Relaxed point defects in MgCdS2 (P-4m2)

Each is one defect in a periodic cell, named by the atoms that it adds and removes. Nearby atoms may have rearranged, and its site needn't be the most stable one. Unless it was free, the lattice is the bulk crystal's, which may come from another functional.

Na in place of one Mg atom (Cd12Mg11NaS24, charge +3), relaxed in r2SCAN:
48
Lattice="-4.0867 -8.1734 -5.7434 4.0867 -8.1734 5.7434 -8.1734 4.0867 5.7434" pbc="T T T"
Cd -6.361 -6.146 -2.828
S -2.196 -12.072 -1.392
S -6.153 -8.162 -1.374
S -5.964 -4.114 -1.418
S -2.036 -8.153 -1.314
S -1.943 -4.039 -1.26
Mg -8.169 -8.166 0.007
Mg -4.116 -8.071 -0.027
Mg -7.973 -4.095 -0.04
Mg -4.029 -4.105 0.036
Mg 0.007 -8.296 0.052
Mg 0.085 -4.263 0.145
S -0.804 -14.478 0.673
S -0.073 -10.388 1.312
S -4.052 -10.103 1.298
S -8.126 -6.103 1.324
S -8.131 -2.023 1.287
S 0.011 -6.313 1.447
S -4.05 -6.106 1.385
S -4.049 -2.061 1.371
S 0.005 -2.369 1.608
Cd -6.086 -10.173 2.782
Cd -10.121 -5.984 2.812
Cd -2.095 -10.242 2.87
Cd -6.092 -6.117 2.855
Cd -2.047 -6.13 2.922
Cd -6.083 -2.076 2.865
Cd -2.075 -2.085 2.954
Cd -9.653 -2.041 3.2
S -5.717 -12.261 4.115
S -6.106 -8.184 4.36
S -1.952 -8.212 4.377
S -6.196 -4.098 4.386
S -2.163 -4.118 4.444
S -6.148 -0.051 4.42
S 2.154 -7.352 5.092
Mg -8.241 -8.125 5.451
Mg -4.026 -8.167 5.648
Na -7.747 3.599 5.645
Mg -0.136 -3.961 5.741
Mg -4.193 -4.053 5.764
Mg -0.147 -8.142 5.97
S -4.098 -6.145 7.051
S -0.184 -6.007 7.104
S -4.11 -2.021 7.135
Cd -6.155 -6.659 8.261
Cd -6.131 -1.837 8.588
Cd -2.168 -6.225 8.66

Na in place of one Mg atom (Cd12Mg11NaS24, charge +2, atomic moments summing to 0.6 μB), relaxed in r2SCAN:
48
Lattice="-4.0867 -8.1734 -5.7434 4.0867 -8.1734 5.7434 -8.1734 4.0867 5.7434" pbc="T T T"
Cd -6.381 -6.155 -2.834
S -2.182 -12.073 -1.393
S -6.151 -8.16 -1.364
S -5.966 -4.123 -1.419
S -2.03 -8.169 -1.319
S -1.957 -4.056 -1.273
Mg 0.015 -8.297 0.045
Mg -8.174 -8.165 0.008
Mg -4.111 -8.078 -0.021
Mg -7.984 -4.103 -0.045
Mg -4.037 -4.098 0.043
Mg 0.079 -4.239 0.145
S -0.794 -14.516 0.689
S -0.073 -10.384 1.322
S -4.058 -10.111 1.295
S -8.131 -6.106 1.329
S -8.117 -2.026 1.289
S 0.009 -6.305 1.434
S -4.055 -6.106 1.386
S -4.046 -2.045 1.358
S -0.032 -2.336 1.561
Cd -6.088 -10.168 2.79
Cd -10.17 -6.008 2.786
Cd -2.109 -10.244 2.874
Cd -6.106 -6.13 2.865
Cd -2.045 -6.122 2.926
Cd -6.067 -2.069 2.868
Cd -2.073 -2.083 2.96
Cd -9.651 -2.056 3.194
S -5.738 -12.231 4.155
S -6.12 -8.185 4.385
S -1.959 -8.212 4.376
S -6.181 -4.098 4.387
S -6.15 -0.05 4.42
S -2.147 -4.115 4.451
S 2.19 -7.372 5.051
Mg -8.262 -8.152 5.479
Na -7.757 3.611 5.632
Mg -4.029 -8.162 5.656
Mg -0.109 -3.98 5.745
Mg -4.175 -4.055 5.766
Mg -0.114 -8.125 5.939
S -4.088 -6.142 7.067
S -0.184 -6.024 7.102
S -4.106 -2.022 7.126
Cd -6.15 -6.651 8.263
Cd -6.13 -1.805 8.577
Cd -2.14 -6.189 8.685

Na in place of one Mg atom (Cd24Mg23NaS48, charge -1), relaxed in r2SCAN:
96
Lattice="8.1734 0 -11.4868 4.0867 12.2601 -5.7434 8.1734 4.0867 11.4868" pbc="T T T"
Cd 10.232 10.194 -14.35
S 14.305 12.248 -12.85
S 10.209 8.15 -12.814
S 10.211 12.259 -12.848
Mg 8.174 4.119 -11.466
Mg 12.261 8.161 -11.481
Mg 12.259 12.26 -11.508
S 8.186 10.214 -10.166
S 16.329 14.279 -10.164
S 12.25 6.118 -10.12
S 8.165 6.174 -10.128
S 12.263 10.217 -10.139
S 8.173 2.203 -10.04
Cd 6.144 2.063 -8.61
Cd 10.199 2.063 -8.601
Cd 6.132 6.131 -8.61
Cd 10.198 6.129 -8.607
Cd 6.15 10.234 -8.618
Cd 10.204 10.234 -8.63
Cd 14.305 10.223 -8.624
S 6.305 12.261 -7.185
S 6.117 4.109 -7.076
S 10.228 4.112 -7.065
S 6.127 8.173 -7.105
S 10.201 8.193 -7.108
S 14.298 8.183 -7.1
S 10.28 12.263 -7.101
S 14.328 12.264 -7.101
Mg 4.096 0 -5.752
Mg 12.244 8.189 -5.759
Mg 8.222 12.26 -5.756
Mg 8.168 4.096 -5.741
Mg 12.263 4.093 -5.724
Mg 4.092 8.135 -5.725
Mg 8.16 8.186 -5.742
Na 4.087 12.257 -5.746
Mg 12.296 12.266 -5.737
Mg 16.369 12.27 -5.741
S 4.099 2.046 -4.421
S 8.167 2.041 -4.399
S 4.078 6.084 -4.384
S 8.159 6.14 -4.383
S 12.24 6.159 -4.412
S 8.183 10.217 -4.378
S 12.269 10.222 -4.391
S 16.349 10.222 -4.395
S 12.257 14.302 -4.373
S 16.337 14.301 -4.376
S 4.086 10.048 -4.297
Cd 2.062 2.028 -2.876
Cd 6.118 2.037 -2.882
Cd 10.216 2.048 -2.885
Cd 2.046 6.13 -2.865
Cd 6.113 6.132 -2.864
Cd 10.215 6.123 -2.876
Cd 14.285 6.116 -2.872
Cd 6.115 10.184 -2.866
Cd 10.219 10.207 -2.871
Cd 14.31 10.209 -2.868
Cd 10.208 14.3 -2.857
Cd 14.306 14.306 -2.86
S 2.034 4.088 -1.359
S 6.102 4.077 -1.352
S 10.151 4.083 -1.357
S 14.129 4.081 -1.447
S 14.309 8.178 -1.357
S 14.295 12.256 -1.353
S 6.15 8.144 -1.312
S 10.227 8.165 -1.345
S 10.221 12.247 -1.347
Mg 4.062 4.07 0.007
Mg 8.134 4.078 0.006
Mg 12.212 4.078 -0.017
Mg 8.19 8.15 0.016
Mg 12.276 8.151 0.003
Mg 8.161 12.242 -0.017
Mg 12.259 12.252 0.009
Mg 16.342 12.267 -0.007
S 12.262 10.201 1.348
S 4.092 2.037 1.371
S 8.168 6.111 1.375
S 12.249 6.119 1.365
S 8.181 10.204 1.35
S 12.261 14.285 1.355
Cd 6.119 6.125 2.884
Cd 10.222 6.117 2.884
Cd 10.224 10.217 2.873
Cd 10.196 14.309 2.865
S 6.135 4.085 4.406
S 10.208 4.082 4.407
S 10.205 8.17 4.389
S 10.226 12.248 4.383
Mg 12.253 8.164 5.735
Mg 8.172 4.082 5.772
Mg 8.167 8.171 5.75
S 8.172 6.138 7.098

N in place of one S atom (Cd12Mg12NS23, charge +1), loosely relaxed in r2SCAN:
48
Lattice="-4.0867 -8.1734 -5.7434 4.0867 -8.1734 5.7434 -8.1734 4.0867 5.7434" pbc="T T T"
Cd -6.047 -6.082 -3.254
S -6.086 -8.033 -1.482
S -6.096 -4.16 -1.491
S -1.984 -8.257 -1.274
S -2.021 -4.066 -1.285
S -1.827 -13.113 -0.634
Mg -0.261 -15.912 -0.076
Mg -8.117 -8.145 -0.076
Mg -8.116 -4.081 -0.122
Mg -4.142 -8.183 -0.014
Mg -4.143 -4.135 -0.012
Mg 0.019 -3.939 0.111
N -0.818 -14.01 0.543
S -4.085 -10.256 1.294
S -8.074 -6.098 1.309
S -8.14 -2.057 1.335
S -4.073 -2.098 1.349
S -0.075 -1.763 1.289
S 0.01 -10.245 1.363
S -4.077 -6.159 1.353
S 0.026 -6.059 1.369
Cd -10.19 -5.633 2.457
Cd -6.101 -10.209 2.85
Cd -2.063 -10.23 2.841
Cd -6.073 -6.098 2.927
Cd -2.035 -6.126 2.875
Cd -6.056 -2 2.885
Cd -2.052 -1.996 2.911
Cd -9.638 -2.048 3.287
S 1.906 -8.321 4.326
S -2.056 -8.195 4.342
S -6.044 -8.173 4.39
S -1.958 -4.069 4.378
S -6.096 -4.045 4.412
S -6.227 -12.139 4.514
S -6.165 0.009 4.458
Mg -4.022 -8.135 5.749
Mg -4.019 -4.047 5.74
Mg -0.071 -8.212 5.756
Mg -8.069 -4.092 5.843
Mg -7.905 -8.219 5.907
Mg -0.039 -4.255 5.903
S -4.069 -6.1 7.092
S -4.063 -1.988 7.085
S -0.214 -6.258 7.222
Cd -6.103 -6.2 8.56
Cd -6.106 -2.162 8.617
Cd -2.173 -6.053 8.798

N in place of one S atom (Cd12Mg12NS23, charge +3), loosely relaxed in r2SCAN:
48
Lattice="-4.0867 -8.1734 -5.7434 4.0867 -8.1734 5.7434 -8.1734 4.0867 5.7434" pbc="T T T"
Cd -6.068 -6.078 -3.124
S -6.044 -8.047 -1.48
S -6.086 -4.149 -1.441
S -2.019 -8.208 -1.313
S -2.049 -3.903 -1.268
S -1.905 -13.873 -0.664
Mg -8.075 -8.073 -0.122
Mg -0.094 -15.974 0.039
Mg -4.128 -8.201 0
Mg -4.156 -4.122 0.039
Mg -8.091 -4.046 -0.049
Mg 0.011 -3.91 0.101
N -0.818 -14.044 0.575
S -4.002 -10.315 1.255
S -0.037 -10.282 1.339
S -4.08 -6.173 1.349
S -8.077 -6.088 1.327
S -0.062 -6.09 1.272
S -0.097 -1.76 1.282
S -4.093 -2.086 1.379
S -8.186 -1.998 1.378
Cd -10.194 -5.568 2.42
Cd -5.965 -10.2 2.88
Cd -2.078 -10.245 2.905
Cd -2.069 -6.173 2.865
Cd -6.072 -6.077 2.913
Cd -6.092 -2.004 2.907
Cd -2.07 -1.979 2.912
Cd -9.645 -1.949 3.367
S -1.926 -4.1 4.296
S -6.066 -8.159 4.396
S -2.084 -8.196 4.363
S -6.089 -4.05 4.429
S -6.185 -12.102 4.543
S 1.8 -7.724 4.459
S -6.161 -0.015 4.509
Mg -3.966 -4.06 5.635
Mg -8.118 -4.143 5.748
Mg -4.043 -8.101 5.771
Mg -7.852 -8.3 5.946
Mg -0.238 -8.185 5.909
Mg -0.215 -4.314 5.962
S -3.823 -1.98 6.956
S -4.017 -6.027 7.124
S -0.223 -6.242 7.347
Cd -5.998 -2.155 7.985
Cd -6.1 -6.312 8.38
Cd -2.181 -6.059 8.92

N in place of one S atom (Cd12Mg12NS23, atomic moments summing to 0.7 μB), loosely relaxed in r2SCAN:
48
Lattice="-4.0867 -8.1734 -5.7434 4.0867 -8.1734 5.7434 -8.1734 4.0867 5.7434" pbc="T T T"
Cd -2.337 -6.247 -3.026
Cd -5.822 -6.01 -3.041
Cd -2.056 -10.251 -2.878
S -6.066 -8.087 -1.465
S -2.043 -8.185 -1.37
S -2.105 -4.159 -1.431
S -6.12 -4.093 -1.37
S -2.047 -12.288 -1.348
Mg -8.125 -8.145 -0.068
Mg -4.086 -12.259 0
Mg -4.087 -8.165 -0.011
Mg -0.002 -8.225 0.01
Mg -8.161 -4.1 0
Mg -4.095 -4.098 0.015
Mg -0.039 -4.062 -0.042
Mg -0.084 -12.541 0.138
N 0.009 -14.309 1.278
S -0.011 -6.131 1.331
S -0.002 -1.956 1.309
S 0.019 -10.318 1.361
S -4.078 -10.203 1.351
S -8.168 -6.147 1.357
S -4.118 -6.145 1.389
S -8.276 -2.065 1.381
S -4.122 -2.045 1.363
Cd -6.121 -10.199 2.869
Cd -2.025 -10.203 2.873
Cd 2.068 -10.193 2.91
Cd -6.168 -6.185 2.932
Cd -2.046 -6.135 2.869
Cd -6.192 -2.059 2.877
Cd -2.038 -2.027 2.851
S -6.113 -12.231 4.397
S -2.04 -8.17 4.417
S 2.119 -8.128 4.442
S -6.129 -4.104 4.403
S -2.036 -4.076 4.373
S -6.133 0.001 4.38
S -6.199 -8.228 4.48
Mg -4.073 -4.076 5.746
Mg -4.106 -8.181 5.77
Mg 0.034 -8.157 5.756
Mg -8.082 -11.98 5.865
S -4.051 -6.117 7.117
S 0.106 -6.112 7.128
S -4.066 -2.01 7.066
Cd -1.988 -6.107 8.634
Cd -6.129 -2.044 8.585

N in place of one S atom (Cd12Mg12NS23, charge +2, atomic moments summing to 0.6 μB), loosely relaxed in r2SCAN:
48
Lattice="-4.0867 -8.1734 -5.7434 4.0867 -8.1734 5.7434 -8.1734 4.0867 5.7434" pbc="T T T"
Cd -6.145 -6.074 -3.125
S -6.075 -8.051 -1.475
S -6.087 -4.135 -1.467
S -1.985 -8.253 -1.276
S -2.023 -4.037 -1.276
S -1.862 -13.239 -0.578
Mg -0.213 -15.976 -0.094
Mg -8.118 -8.12 -0.091
Mg -8.111 -4.068 -0.095
Mg -4.129 -8.17 -0.011
Mg -4.128 -4.133 0.011
Mg 0.024 -3.937 0.108
N -0.917 -14.015 0.548
S -4.05 -10.247 1.29
S -8.075 -6.094 1.311
S -8.16 -2.038 1.339
S -0.082 -1.752 1.281
S 0.003 -10.287 1.352
S -4.074 -6.159 1.36
S 0.029 -6.072 1.355
S -4.081 -2.091 1.353
Cd -10.19 -5.589 2.432
Cd -6.054 -10.214 2.841
Cd -2.056 -10.215 2.86
Cd -6.074 -6.078 2.917
Cd -2.031 -6.136 2.863
Cd -6.069 -1.998 2.884
Cd -2.062 -1.997 2.899
Cd -9.607 -2.029 3.331
S -2.059 -8.186 4.346
S 1.897 -8.248 4.323
S -6.035 -8.18 4.371
S -1.95 -4.074 4.35
S -6.098 -4.042 4.411
S -6.211 -12.128 4.508
S -6.164 0.008 4.459
Mg -4.009 -4.053 5.7
Mg -0.098 -8.223 5.765
Mg -4.019 -8.118 5.76
Mg -8.076 -4.117 5.823
Mg -7.822 -8.235 5.91
Mg -0.139 -4.233 5.957
S -3.99 -1.983 7.043
S -4.083 -6.075 7.096
S -0.223 -6.262 7.227
Cd -6.035 -2.249 8.44
Cd -6.11 -6.177 8.577
Cd -2.202 -6.063 8.808

N in place of one S atom (Cd24Mg24NS47, charge -1), relaxed in r2SCAN:
96
Lattice="8.1734 0 -11.4868 4.0867 12.2601 -5.7434 8.1734 4.0867 11.4868" pbc="T T T"
Cd 10.24 10.249 -14.349
S 10.232 12.331 -12.896
S 14.287 12.332 -12.897
S 10.216 8.175 -12.845
Mg 8.178 8.122 -11.467
Mg 12.262 8.173 -11.494
Mg 12.259 12.271 -11.531
Mg 8.175 0.318 -11.284
Mg 8.176 3.766 -11.284
N 8.173 2.042 -10.24
S 8.174 6.043 -10.156
S 12.261 6.132 -10.135
S 8.163 10.21 -10.142
S 12.256 10.227 -10.148
S 16.361 14.309 -10.118
Cd 6.469 2.044 -8.882
Cd 9.876 2.042 -8.883
Cd 6.156 6.098 -8.606
Cd 10.196 6.087 -8.614
Cd 10.208 10.212 -8.626
Cd 14.299 10.223 -8.627
Cd 6.124 10.255 -8.58
S 6.148 4.017 -7.151
S 10.2 4.013 -7.154
S 6.131 8.17 -7.101
S 10.221 8.161 -7.109
S 14.308 8.178 -7.102
S 10.216 12.252 -7.093
S 14.301 12.259 -7.091
S 6.093 12.283 -7.048
Mg 4.121 0.007 -5.776
Mg 4.121 4.08 -5.778
Mg 8.174 4.07 -5.785
Mg 12.225 4.063 -5.781
Mg 4.091 8.223 -5.725
Mg 8.175 8.166 -5.748
Mg 12.261 8.164 -5.744
Mg 12.258 12.25 -5.729
Mg 8.158 12.271 -5.736
Mg 16.348 12.26 -5.73
S 4.084 2.044 -4.394
S 8.174 2.039 -4.388
S 4.079 6.135 -4.399
S 8.175 6.113 -4.401
S 12.259 6.11 -4.405
S 8.174 10.208 -4.389
S 12.282 10.201 -4.371
S 16.35 10.212 -4.378
S 4.085 10.301 -4.411
S 12.241 14.3 -4.379
S 16.347 14.305 -4.383
Cd 6.128 2.04 -2.874
Cd 10.217 2.046 -2.875
Cd 6.126 6.128 -2.882
Cd 10.219 6.122 -2.878
Cd 10.217 10.215 -2.872
Cd 6.108 10.257 -2.871
Cd 14.302 14.299 -2.868
Cd 2.05 2.043 -2.844
Cd 2.043 6.09 -2.836
Cd 14.294 6.125 -2.847
Cd 14.328 10.173 -2.821
S 6.127 4.087 -1.351
S 6.134 8.181 -1.368
S 10.227 8.166 -1.354
S 10.214 12.262 -1.353
S 2.008 4.063 -1.304
S 10.22 4.085 -1.344
S 14.341 4.113 -1.297
S 14.342 8.141 -1.302
S 14.303 12.253 -1.343
Mg 4.072 4.066 0.008
Mg 8.172 4.087 0.007
Mg 12.276 4.107 0.014
Mg 8.176 8.178 -0.006
Mg 12.278 8.153 0.012
Mg 8.138 12.29 -0.036
Mg 12.256 12.262 0.01
S 8.167 10.236 1.335
S 4.026 2.039 1.367
S 8.194 6.137 1.36
S 12.317 6.13 1.378
S 12.265 10.215 1.357
S 12.26 14.309 1.364
Cd 6.07 2.043 2.858
Cd 6.134 6.127 2.865
Cd 10.273 6.133 2.865
Cd 10.216 10.232 2.865
Cd 10.231 14.35 2.915
S 6.128 4.086 4.389
S 10.217 4.088 4.393
S 10.219 8.183 4.386
S 10.217 12.27 4.399
Mg 8.172 4.091 5.749
Mg 8.179 8.171 5.749
S 8.172 6.132 7.106

Sb in place of one S atom (Cd12Mg12S23Sb, charge +1), loosely relaxed in r2SCAN:
48
Lattice="-4.0867 -8.1734 -5.7434 4.0867 -8.1734 5.7434 -8.1734 4.0867 5.7434" pbc="T T T"
Cd -6.072 -5.875 -3.066
S -2.271 -12.171 -1.457
S -6.041 -8 -1.521
S -2.014 -8.224 -1.26
S -1.927 -4.082 -1.315
S -6.08 -4.039 -1.347
Mg -8.035 -8.182 -0.076
Mg -0.449 -11.839 -0.01
Mg -4.114 -8.142 -0.019
Mg -8.151 -4.146 -0.038
Mg -3.997 -4.071 -0.044
Mg -0.018 -8.098 0.09
Sb 0.416 -14.367 1.034
S 0.011 -2.068 1.305
S -4.023 -2.039 1.311
S -4.195 -10.135 1.416
S -8.168 -6.183 1.351
S -4.041 -6.105 1.353
S -0.03 -6.095 1.427
S -0.118 -10.061 1.492
S -7.964 -2.211 1.451
Cd -6.116 -5.704 2.619
Cd 2.006 -10.314 2.829
Cd -10.25 -6.021 2.808
Cd -2.007 -1.959 2.834
Cd -6.22 -10.322 2.948
Cd 2.049 -6.112 2.88
Cd -5.943 -2.089 2.946
Cd -2.182 -10.118 2.971
Cd -2.049 -6.076 2.966
Cd -9.99 -2.085 3.018
S -5.998 -12.484 4.226
S 1.983 -8.227 4.268
S -2.13 -3.981 4.385
S -6.04 -0.051 4.412
S -2.188 -8.109 4.482
S -6.128 -4.135 4.506
S -6.509 -8.758 5.059
Mg -0.022 -8.196 5.671
Mg -4.072 -4.107 5.829
Mg -0.134 -3.996 5.758
Mg -8.081 -0.038 5.775
Mg -4.152 -8.325 5.947
S 0.049 -6.118 6.958
S -4.107 -6.192 7.106
S -4.084 -2.009 7.107
Cd -1.955 -6.34 8.463
Mg -4.055 -4.438 11.102

Sb in place of one S atom (Cd12Mg12S23Sb, charge +3), loosely relaxed in r2SCAN:
48
Lattice="-4.0867 -8.1734 -5.7434 4.0867 -8.1734 5.7434 -8.1734 4.0867 5.7434" pbc="T T T"
Cd -2.096 -10.039 -2.875
Cd -6.547 -6.213 -2.689
Cd -2.209 -5.726 -2.164
S -2.1 -12.129 -1.404
S -6.015 -4.15 -1.431
S -6.167 -8.223 -1.335
S -2.065 -8.05 -1.296
S -2.01 -3.643 -1.018
Mg -8.117 -4.312 -0.2
Mg -4.123 -12.181 -0.034
Mg -4.138 -8.148 0.02
Mg -0.067 -8.037 0.122
Mg -4.124 -3.997 0.118
Mg 0.078 -3.981 0.197
S -8.265 -2.305 1.217
S -8.247 -6.224 1.331
S -4.109 -10.173 1.351
S -4.042 -6.106 1.358
S -0.013 -6.037 1.442
S -4.292 -1.989 1.448
S -0.043 -1.907 1.447
S -0.032 -10.063 1.463
Cd -6.157 -5.787 2.551
Cd -6.182 -10.454 2.722
Cd -2.167 -2.069 2.845
Cd -2.127 -10.225 2.883
Cd 2.049 -6.059 2.906
Cd -2.035 -6.113 2.959
Cd -6.198 -2.119 3.088
S -5.954 -12.574 4.067
S -2.034 -8.206 4.384
S 2.142 -8.084 4.406
S -2.092 -4.059 4.403
S -6.196 -0.014 4.402
S -6.234 -4.231 4.464
S -6.305 -8.719 4.769
Mg -8.279 -7.504 5.442
Mg -7.972 3.729 5.385
Mg -4.009 -8.297 5.735
Mg 0.052 -8.254 5.67
Mg -4.11 -4.179 5.736
Mg -4.131 -0.12 5.742
Sb -6.679 -10.309 6.696
S 0.089 -6.157 6.902
S -4.155 -6.269 7.01
S -4.16 -2.137 7.078
Cd -2.007 -6.421 8.306
Cd -6.098 -6 8.586

Sb in place of one S atom (Cd12Mg12S23Sb, charge +2, atomic moments summing to 0.5 μB), loosely relaxed in r2SCAN:
48
Lattice="-4.0867 -8.1734 -5.7434 4.0867 -8.1734 5.7434 -8.1734 4.0867 5.7434" pbc="T T T"
Cd -2.117 -10.072 -2.958
Cd -6.492 -6.103 -2.632
S -2.182 -12.161 -1.48
S -6.084 -8.191 -1.367
S -2.027 -8.153 -1.32
S -6.077 -4.064 -1.316
S -1.942 -3.992 -1.295
Mg -4.116 -12.194 0.009
Mg -4.069 -8.163 0.015
Mg -8.155 -4.134 0.02
Mg -3.988 -4.078 -0.007
Mg -0.032 -8.025 0.074
Sb 0.515 -14.199 0.834
S -0.03 -1.964 1.306
S -4.12 -10.179 1.392
S -0.085 -10.053 1.414
S -8.176 -6.198 1.369
S -4.005 -6.122 1.355
S -0.03 -6.034 1.405
S -4.078 -2.066 1.362
S -8.027 -2.189 1.473
Cd -6.086 -5.72 2.584
Cd -6.162 -10.392 2.844
Cd -2.043 -2.064 2.84
Cd -2.119 -10.181 2.926
Cd 2.03 -6.111 2.863
Cd -2.018 -6.113 2.972
Cd -6.008 -2.109 2.992
Cd -10.052 -1.955 3.036
S 1.931 -8.215 4.249
S -6.008 -12.465 4.28
S -2.12 -8.171 4.445
S -2.059 -4.046 4.417
S -6.054 -0.042 4.425
S -6.139 -4.183 4.503
S -6.354 -8.714 4.894
Mg -8.376 -7.444 5.347
Mg -0.018 -8.246 5.703
Mg -4.054 -4.148 5.788
Mg -4.021 -0.083 5.767
Mg -8.088 0.042 5.786
Mg -4.05 -8.32 5.913
S 0.084 -6.149 6.985
S -4.079 -6.208 7.093
S -4.098 -2.097 7.124
Cd -1.975 -6.326 8.486
Cd -6.154 -6.19 8.524
Mg -4.126 -4.403 11.044

Sb in place of one S atom (Cd24Mg24S47Sb, charge -1), relaxed in r2SCAN:
96
Lattice="8.1734 0 -11.4868 4.0867 12.2601 -5.7434 8.1734 4.0867 11.4868" pbc="T T T"
Cd 10.233 10.287 -14.374
S 10.225 8.215 -12.869
S 10.168 12.242 -12.768
S 14.338 12.223 -12.778
Mg 12.249 8.175 -11.491
Mg 12.256 12.263 -11.497
Sb 8.165 2.052 -10.237
S 16.321 14.283 -10.173
S 12.231 6.132 -10.138
S 8.163 6.264 -10.148
S 8.188 10.234 -10.145
S 12.259 10.214 -10.13
Cd 10.242 2.054 -8.566
Cd 6.141 6.07 -8.626
Cd 10.184 6.101 -8.616
Cd 10.218 10.218 -8.61
Cd 14.3 10.214 -8.621
S 6.172 12.185 -7.17
S 6.137 8.141 -7.121
S 10.203 8.173 -7.101
S 14.286 8.174 -7.094
S 10.204 12.274 -7.113
S 14.303 12.271 -7.117
S 6.079 4.115 -7.025
S 10.258 4.133 -7.022
Mg 8.168 4.095 -5.755
Mg 12.238 8.172 -5.751
Mg 12.248 12.29 -5.782
Mg 16.351 12.28 -5.773
Mg 12.286 4.114 -5.708
Mg 8.162 8.178 -5.749
Mg 8.16 12.283 -5.738
S 4.047 2.046 -4.358
S 8.161 2.049 -4.398
S 4.098 6.116 -4.401
S 8.169 6.141 -4.388
S 12.28 6.157 -4.366
S 4.084 10.091 -4.408
S 8.152 10.224 -4.402
S 12.205 10.246 -4.45
S 16.33 10.241 -4.428
S 12.293 14.316 -4.411
S 16.362 14.316 -4.413
Cd 14.251 10.277 -2.963
Cd 6.115 2.059 -2.885
Cd 10.207 2.056 -2.893
Cd 6.13 6.143 -2.869
Cd 10.216 6.139 -2.882
Cd 10.191 10.214 -2.888
Cd 6.106 10.25 -2.878
Cd 18.394 10.295 -2.932
Cd 10.267 14.306 -2.868
Cd 14.327 14.334 -2.892
Cd 2.005 2.05 -2.813
Cd 14.321 6.14 -2.823
S 14.248 4.011 -1.442
S 6.125 4.096 -1.36
S 10.21 4.092 -1.37
S 2.087 4.177 -1.433
S 6.117 8.184 -1.356
S 10.201 8.181 -1.36
S 14.243 8.265 -1.438
S 10.234 12.248 -1.36
S 14.306 12.281 -1.392
Mg 16.34 8.405 -0.146
Mg 4.074 4.08 0.003
Mg 8.168 4.094 -0.019
Mg 12.262 4.105 -0.011
Mg 8.158 8.165 -0.012
Mg 12.257 8.156 -0.006
Mg 8.199 12.218 0.008
Mg 12.279 12.235 -0.021
Mg 16.356 12.334 -0.048
S 8.115 6.126 1.342
S 12.167 6.129 1.35
S 12.266 10.201 1.341
S 12.259 14.275 1.324
S 4.167 2.052 1.365
S 8.185 10.185 1.368
Cd 10.189 14.243 2.8
Cd 14.319 14.238 2.823
Cd 6.086 6.127 2.875
Cd 10.151 6.128 2.861
Cd 14.262 6.134 2.91
Cd 10.234 10.176 2.866
S 6.139 4.09 4.4
S 10.195 4.093 4.394
S 10.187 8.156 4.403
S 10.217 12.233 4.36
Mg 12.252 16.128 5.603
Mg 12.268 12.19 5.7
Mg 8.169 4.086 5.759
Mg 12.223 4.107 5.772
Mg 8.151 8.17 5.753
Mg 12.22 8.157 5.772
S 8.164 6.13 7.108

Sb in place of one S atom (Cd24Mg24S47Sb, atomic moments summing to 0.5 μB), relaxed in r2SCAN:
96
Lattice="8.1734 0 -11.4868 4.0867 12.2601 -5.7434 8.1734 4.0867 11.4868" pbc="T T T"
S 10.23 8.181 -12.861
S 14.309 12.251 -12.832
S 10.183 12.137 -12.738
Mg 12.26 8.181 -11.489
Mg 12.276 12.253 -11.471
Sb 8.19 2.078 -10.223
S 8.198 6.229 -10.155
S 16.312 14.294 -10.179
S 12.268 6.138 -10.135
S 8.168 10.233 -10.113
S 12.264 10.211 -10.121
Cd 6.158 6.08 -8.655
Cd 10.228 6.162 -8.62
Cd 6.139 10.18 -8.61
Cd 10.222 10.247 -8.608
Cd 14.312 10.228 -8.615
Cd 6.05 1.884 -8.479
Cd 10.262 2.181 -8.429
S 6.137 4.06 -7.106
S 6.145 8.13 -7.121
S 10.217 8.204 -7.096
S 14.309 8.188 -7.089
S 6.114 12.237 -7.103
S 10.187 12.299 -7.101
S 14.297 12.284 -7.111
S 10.268 4.225 -6.975
Mg 8.175 8.175 -5.753
Mg 12.256 8.194 -5.754
Mg 12.243 12.299 -5.774
Mg 16.342 12.286 -5.771
Mg 8.169 4.105 -5.731
Mg 12.323 4.139 -5.679
Mg 8.153 12.285 -5.722
S 4.072 2.049 -4.383
S 8.166 2.051 -4.405
S 4.127 6.109 -4.441
S 8.162 6.15 -4.384
S 12.289 6.19 -4.352
S 4.074 10.128 -4.432
S 8.165 10.222 -4.407
S 16.337 10.245 -4.422
S 12.224 10.253 -4.427
S 12.268 14.326 -4.401
S 16.353 14.326 -4.412
Cd 6.124 2.074 -2.886
Cd 10.211 2.068 -2.886
Cd 6.12 6.162 -2.867
Cd 10.212 6.154 -2.883
Cd 6.113 10.244 -2.913
Cd 10.204 10.217 -2.873
Cd 14.263 10.267 -2.94
Cd 14.316 14.325 -2.885
Cd 18.404 14.296 -2.908
Cd 2.032 2.042 -2.844
Cd 14.337 6.187 -2.839
S 14.19 4.041 -1.478
S 2.158 4.171 -1.475
S 6.135 4.109 -1.364
S 10.198 4.109 -1.37
S 6.119 8.208 -1.368
S 14.301 8.259 -1.381
S 10.228 12.262 -1.362
S 14.316 12.283 -1.374
S 10.222 8.184 -1.347
Mg 16.451 8.454 -0.225
Mg 4.105 4.094 0.006
Mg 8.167 4.105 -0.01
Mg 12.234 4.104 -0.018
Mg 8.163 8.18 -0.016
Mg 12.273 8.182 0.002
Mg 8.179 12.238 -0.016
Mg 12.277 12.263 -0.018
Mg 16.358 12.331 -0.03
S 8.156 6.144 1.343
S 8.178 10.208 1.348
S 12.273 10.221 1.342
S 12.272 14.296 1.347
S 4.071 2.065 1.39
S 12.26 6.133 1.36
Cd 10.183 14.239 2.791
Cd 6.148 2.051 2.869
Cd 6.125 6.141 2.888
Cd 10.185 6.139 2.859
Cd 10.223 10.203 2.852
S 6.15 4.095 4.4
S 10.208 4.099 4.385
S 10.219 8.174 4.383
S 10.219 12.248 4.372
Mg 12.135 16.109 5.54
Mg 8.181 8.184 5.741
Mg 12.266 8.151 5.728
Mg 12.275 12.201 5.688
Mg 8.181 4.09 5.756
Mg 12.211 4.087 5.787
S 8.181 6.144 7.105
Cd 10.251 10.3 8.512
